Relaxed crystal structures

LiRuF6 (R-3), relaxed in r2SCAN:
{"group": "R-3", "cell": {"a": 5.027, "c": 13.503}, "sites": [["Li", "3a", 0, 0, 0], ["Ru", "3b", 0, 0, 0.5], ["F", "18f", 0.0141, 0.3832, 0.2467]]}

LiRuF4 (I41md), relaxed in r2SCAN:
{"group": "I4_1md", "cell": {"a": 6.546, "c": 6.238}, "sites": [["Li", "4a", 0, 0, 0], ["Ru", "4a", 0, 0, 0.472], ["F", "8b", 0, 0.1973, 0.7272], ["F", "8b", 0, 0.1991, 0.235]]}

NaRuF4 (Fdd2), relaxed in r2SCAN:
{"group": "Fdd2", "cell": {"a": 9.82, "b": 9.373, "c": 6.708}, "sites": [["Ru", "8a", 0, 0, 0], ["Na", "8a", 0, 0, 0.4875], ["F", "16b", 0.155, 0.142, 0.0105], ["F", "16b", 0.0844, 0.8948, 0.2152]]}

LiRuF4 (P21/c), relaxed in r2SCAN:
{"group": "P2_1/c", "cell": {"a": 5.507, "b": 4.728, "c": 5.55, "beta": 112.4}, "sites": [["Ru", "2a", 0, 0, 0], ["Li", "2d", 0.5, 0, 0.5], ["F", "4e", 0.8592, 0.3216, 0.1365], ["F", "4e", 0.3481, 0.1788, 0.1428]]}

AgRuF4 (P21/c), relaxed in r2SCAN:
{"group": "P2_1/c", "cell": {"a": 6.373, "b": 4.924, "c": 5.469, "beta": 104.36}, "sites": [["Ru", "2a", 0, 0, 0], ["Ag", "2d", 0.5, 0, 0.5], ["F", "4e", 0.0933, 0.1658, 0.3528], ["F", "4e", 0.3049, 0.8848, 0.0751]]}
